Relaxed structures: Fm-3m Pd(110) on P-3m1 La2O3(01-11)

5 cells of Pd(110) on 2 of La2O3(01-11), with [001] along [2-1-10]; the film is strained by +1.1% and +0.7% in the plane and −0.6% along its normal. The learned potential PET-MAD placed the film on the substrate, for up to three pairs of terminations. DFT then relaxed up to 6 Å on each side of the interface, with the rest of the substrate held and the rest of the film rigid, and the same atoms of each slab alone.

The interface (La28O42Pd45), relaxed in r2SCAN+rVV10:
115
Lattice="3.9241 0 0 0 13.9259 0 0 0 46.08" pbc="T T F"
O 1.96 5.966 7.082
O 3.922 12.929 7.082
La 3.919 4.836 7.667
La 1.957 11.799 7.667
O 1.967 2.831 8.092
O 0.005 9.794 8.092
La 3.922 1.047 8.226
La 1.96 8.01 8.226
O 0 6.905 8.872
O 1.962 13.868 8.872
O 0.001 4.345 9.941
O 1.963 11.308 9.941
La 1.962 3.181 10.563
La 3.924 10.145 10.563
O 3.923 1.306 10.772
O 1.961 8.269 10.772
La 0.001 6.434 11.154
La 1.963 13.397 11.154
O 1.964 5.313 11.796
O 0.002 12.276 11.796
O 1.962 2.653 12.89
O 0 9.616 12.89
La 0 1.525 13.557
La 1.962 8.488 13.557
O 0 6.634 13.819
O 1.962 13.597 13.819
La 1.962 4.781 14.08
La 0 11.744 14.08
O 0 3.653 14.747
O 1.962 10.616 14.747
O 0 0.994 15.856
O 1.962 7.957 15.856
La 0 6.83 16.523
La 1.962 13.793 16.523
O 1.962 4.976 16.785
O 0 11.939 16.785
La 0 3.122 17.046
La 1.962 10.085 17.046
O 1.962 1.995 17.713
O 0 8.957 17.713
O 0 6.298 18.822
O 1.962 13.261 18.822
La 1.962 5.171 19.49
La 0 12.134 19.49
O 0 3.317 19.751
O 1.962 10.28 19.751
La 1.962 1.463 20.012
La 0 8.426 20.012
O 0 0.336 20.679
O 1.962 7.299 20.679
O 1.927 4.662 21.81
O 0.032 11.554 21.765
La 3.887 3.521 22.5
La 1.994 10.451 22.456
O 1.899 1.685 22.783
O 0.062 8.59 22.754
La 1.921 6.795 22.976
La 0.043 13.707 22.974
O 2.003 12.541 23.62
O 3.883 5.686 23.707
O 3.803 3.007 24.767
O 2.104 9.914 24.758
O 3.92 0.058 25.404
La 1.859 1.847 25.437
La 0.102 8.838 25.513
O 1.882 7.055 25.791
La 2.283 12.118 25.897
La 3.722 5.163 25.978
O 1.8 3.983 26.494
O 0.26 10.91 26.586
Pd 1.443 7.28 27.996
Pd 1.23 10.152 28.291
Pd 1.287 1.729 28.354
Pd 1.415 4.459 28.443
Pd 1.237 12.948 28.394
Pd 3.361 5.955 29.52
Pd 3.261 8.71 29.462
Pd 3.231 0.367 29.624
Pd 3.222 11.507 29.631
Pd 3.308 3.109 29.662
Pd 1.35 7.336 30.8
Pd 1.298 10.083 30.949
Pd 1.308 1.754 31.037
Pd 1.341 4.569 30.994
Pd 1.294 12.882 31.04
Pd 3.296 5.966 32.299
Pd 3.276 8.697 32.272
Pd 3.271 0.361 32.354
Pd 3.283 3.172 32.368
Pd 3.267 11.476 32.353
Pd 1.316 1.758 33.706
Pd 1.316 4.543 33.706
Pd 1.316 7.329 33.706
Pd 1.316 10.114 33.706
Pd 1.316 12.899 33.706
Pd 3.279 0.366 35.039
Pd 3.279 3.151 35.039
Pd 3.279 5.936 35.039
Pd 3.279 8.721 35.039
Pd 3.279 11.506 35.039
Pd 1.317 1.76 36.398
Pd 1.317 4.545 36.398
Pd 1.317 7.33 36.398
Pd 1.317 10.115 36.398
Pd 1.317 12.9 36.398
Pd 3.28 0.365 37.803
Pd 3.28 3.15 37.803
Pd 3.28 5.935 37.803
Pd 3.28 8.72 37.803
Pd 3.28 11.505 37.803
Pd 1.319 1.756 39.051
Pd 1.319 4.541 39.051
Pd 1.319 7.326 39.051
Pd 1.319 10.111 39.051
Pd 1.319 12.896 39.051

The strained slab of Fm-3m Pd(110) alone (Pd45), relaxed in r2SCAN+rVV10:
45
Lattice="3.9241 0 0 0 13.9259 0 0 0 24" pbc="T T F"
Pd 1.308 1.797 6.657
Pd 1.308 4.582 6.657
Pd 1.308 7.367 6.657
Pd 1.308 10.153 6.657
Pd 1.308 12.937 6.657
Pd 3.269 0.401 7.879
Pd 3.269 3.186 7.878
Pd 3.269 5.971 7.879
Pd 3.269 8.757 7.879
Pd 3.269 11.542 7.879
Pd 1.307 1.788 9.294
Pd 1.307 4.573 9.294
Pd 1.307 7.358 9.294
Pd 1.306 10.143 9.294
Pd 1.307 12.929 9.294
Pd 3.268 0.392 10.642
Pd 3.268 3.177 10.642
Pd 3.268 5.962 10.642
Pd 3.268 8.747 10.641
Pd 3.268 11.533 10.642
Pd 1.306 1.784 12.009
Pd 1.306 4.569 12.009
Pd 1.306 7.355 12.009
Pd 1.306 10.14 12.009
Pd 1.306 12.925 12.009
Pd 3.27 0.392 13.343
Pd 3.27 3.177 13.343
Pd 3.27 5.962 13.343
Pd 3.27 8.747 13.343
Pd 3.27 11.532 13.343
Pd 1.308 1.786 14.701
Pd 1.308 4.571 14.701
Pd 1.308 7.356 14.701
Pd 1.308 10.141 14.701
Pd 1.308 12.927 14.701
Pd 3.271 0.391 16.107
Pd 3.271 3.176 16.107
Pd 3.271 5.961 16.107
Pd 3.271 8.746 16.107
Pd 3.271 11.531 16.107
Pd 1.31 1.781 17.354
Pd 1.31 4.567 17.354
Pd 1.31 7.352 17.354
Pd 1.31 10.137 17.354
Pd 1.31 12.922 17.354
